Relaxed structures: Cmc21 Ag2GeS3(100) on P42/nmc HfO2(101)

1 cell of Ag2GeS3(100) on 2 of HfO2(101), with [001] along [10-1]; the film is strained by +1.9% and −2.6% in the plane and +0.1% along its normal. The learned potential PET-MAD placed the film on the substrate, for up to three pairs of terminations. DFT then relaxed up to 6 Å on each side of the interface, with the rest of the substrate held and the rest of the film rigid, and the same atoms of each slab alone.

The interface (16 Ag, 8 Ge, 28 Hf, 56 O and 24 S atoms), relaxed in r2SCAN+rVV10:
132
Lattice="0 6.265 0 -7.1284 0 0 0 0 56" pbc="T T F"
O -5.362 5.683 6.549
O -1.798 5.683 6.549
O -3.564 2.238 6.752
O 0 2.238 6.752
Hf -5.352 1.302 7.383
Hf -1.788 1.302 7.383
Hf -7.116 4.524 7.48
Hf -3.552 4.524 7.48
O -5.343 3.644 8.065
O -1.779 3.644 8.065
O -3.57 0.114 8.309
O -0.006 0.114 8.309
O -5.35 1.509 9.451
O -1.786 1.509 9.451
O -7.126 4.261 9.714
O -3.562 4.261 9.714
Hf -5.347 3.38 10.309
Hf -1.783 3.38 10.309
Hf -7.127 0.277 10.353
Hf -3.563 0.277 10.353
O -5.346 5.679 10.937
O -1.782 5.679 10.937
O -3.564 2.149 11.204
O 0 2.149 11.204
O -5.346 3.565 12.394
O -1.782 3.565 12.394
O -3.564 0.022 12.678
O 0 0.022 12.678
Hf -3.564 2.3 13.268
Hf 0 2.3 13.268
Hf -5.346 5.433 13.268
Hf -1.782 5.433 13.268
O -5.346 1.446 13.859
O -1.782 1.446 13.859
O -3.564 4.168 14.143
O 0 4.168 14.143
O -5.346 5.593 15.325
O -1.782 5.593 15.325
O -3.564 2.05 15.609
O 0 2.05 15.609
Hf -5.346 1.196 16.2
Hf -1.782 1.196 16.2
Hf -3.564 4.328 16.2
Hf 0 4.328 16.2
O -5.346 3.474 16.79
O -1.782 3.474 16.79
O -3.564 6.196 17.075
O 0 6.196 17.075
O -5.346 1.356 18.256
O -1.782 1.356 18.256
O -3.564 4.077 18.54
O 0 4.077 18.54
Hf -3.564 0.091 19.131
Hf 0 0.091 19.131
Hf -5.346 3.223 19.131
Hf -1.782 3.223 19.131
O -5.346 5.502 19.722
O -1.782 5.502 19.722
O -3.564 1.959 20.006
O 0 1.959 20.006
O -5.334 3.357 21.209
O -1.786 3.412 21.18
O -7.072 6.097 21.476
O -3.62 6.096 21.474
Hf -5.345 5.204 22.03
Hf -3.529 2.128 22.079
Hf -0.045 2.113 22.076
Hf -1.784 5.3 22.072
O -1.787 1.184 22.384
O -5.352 1.34 22.801
O -3.48 4.004 22.972
O -0.062 3.991 22.95
O -5.342 5.36 24.073
O -1.747 5.503 24.166
O -3.391 1.836 24.39
O -0.184 1.838 24.409
Hf -5.379 1.012 24.88
Hf -7.117 4.178 24.966
Hf -3.567 4.196 24.999
Hf -1.842 0.898 25.319
O -5.336 3.148 25.468
O -1.775 3.47 25.83
O -3.643 6.05 25.901
O -6.976 6.056 25.913
S -1.626 1.298 28.09
S -5.728 4.253 28.144
Ag -1.055 3.814 28.18
Ag -6.523 0.298 28.426
Ge -2.668 0.604 29.896
S -4.781 1.409 29.938
Ge -4.841 3.732 30.018
S -2.697 4.568 29.959
S -1.628 1.169 31.732
Ag -1.073 3.636 31.729
Ag -6.358 0.508 31.798
S -5.813 4.286 31.877
Ag -2.673 0.468 34.021
S -5.077 1.098 33.968
Ag -4.649 3.575 34.012
S -2.239 4.236 33.958
Ge -6.091 0.576 35.818
S -1.093 1.416 35.815
Ge -1.239 3.732 35.818
S -6.232 4.537 35.818
Ag -2.667 0.479 37.613
Ag -4.646 3.567 37.615
S -5.075 1.091 37.67
S -2.245 4.246 37.671
S -1.513 1.098 39.829
S -5.803 4.236 39.82
Ag -6.237 0.468 39.882
Ag -1.085 3.575 39.874
Ge -2.527 0.576 41.68
S -4.657 1.416 41.676
Ge -4.804 3.732 41.679
S -2.668 4.537 41.679
Ag -6.231 0.479 43.475
S -1.511 1.091 43.531
Ag -1.082 3.567 43.477
S -5.809 4.246 43.533
Ag -2.792 0.493 45.711
S -5.152 1.199 45.695
Ag -4.521 3.645 45.699
S -2.15 4.321 45.694
S -1.136 1.451 47.504
S -6.18 4.588 47.497
Ge -6.14 0.631 47.561
Ge -1.17 3.757 47.565
Ag -3.058 0.24 48.816
Ag -4.261 3.395 48.818
S -5.222 1.192 49.444
S -2.08 4.318 49.452

The strained slab of Cmc21 Ag2GeS3(100) alone (16 Ag, 8 Ge and 24 S atoms), relaxed in r2SCAN+rVV10:
48
Lattice="0 6.265 0 -7.1284 0 0 0 0 34.56" pbc="T T F"
S -1.606 1.153 6.584
S -5.634 4.271 6.572
Ag -6.572 0.197 7.254
Ag -0.688 3.363 7.26
Ge -2.538 0.614 8.464
S -4.659 1.427 8.514
Ge -4.711 3.741 8.459
S -2.592 4.564 8.524
Ag -6.286 0.506 10.327
S -1.545 1.161 10.335
Ag -0.959 3.631 10.334
S -5.707 4.298 10.326
S -5.052 1.085 12.503
Ag -4.624 3.562 12.547
S -2.214 4.223 12.493
Ag -2.648 0.455 12.556
S -1.068 1.402 14.35
Ge -6.066 0.562 14.353
Ge -1.214 3.718 14.353
S -6.207 4.524 14.353
Ag -2.642 0.466 16.148
S -5.05 1.077 16.205
Ag -4.621 3.554 16.15
S -2.22 4.233 16.206
Ag -6.212 0.455 18.417
S -1.488 1.085 18.364
Ag -1.06 3.562 18.409
S -5.778 4.223 18.355
Ge -2.502 0.562 20.215
S -4.632 1.402 20.211
Ge -4.779 3.718 20.215
S -2.643 4.524 20.214
Ag -6.206 0.466 22.01
Ag -1.057 3.554 22.012
S -1.486 1.077 22.066
S -5.784 4.233 22.068
Ag -2.767 0.48 24.246
S -5.127 1.186 24.23
Ag -4.496 3.632 24.234
S -2.125 4.308 24.229
S -1.111 1.438 26.039
S -6.154 4.575 26.032
Ge -6.115 0.618 26.096
Ge -1.145 3.744 26.099
Ag -3.033 0.227 27.351
Ag -4.236 3.382 27.353
S -5.197 1.179 27.979
S -2.055 4.304 27.987
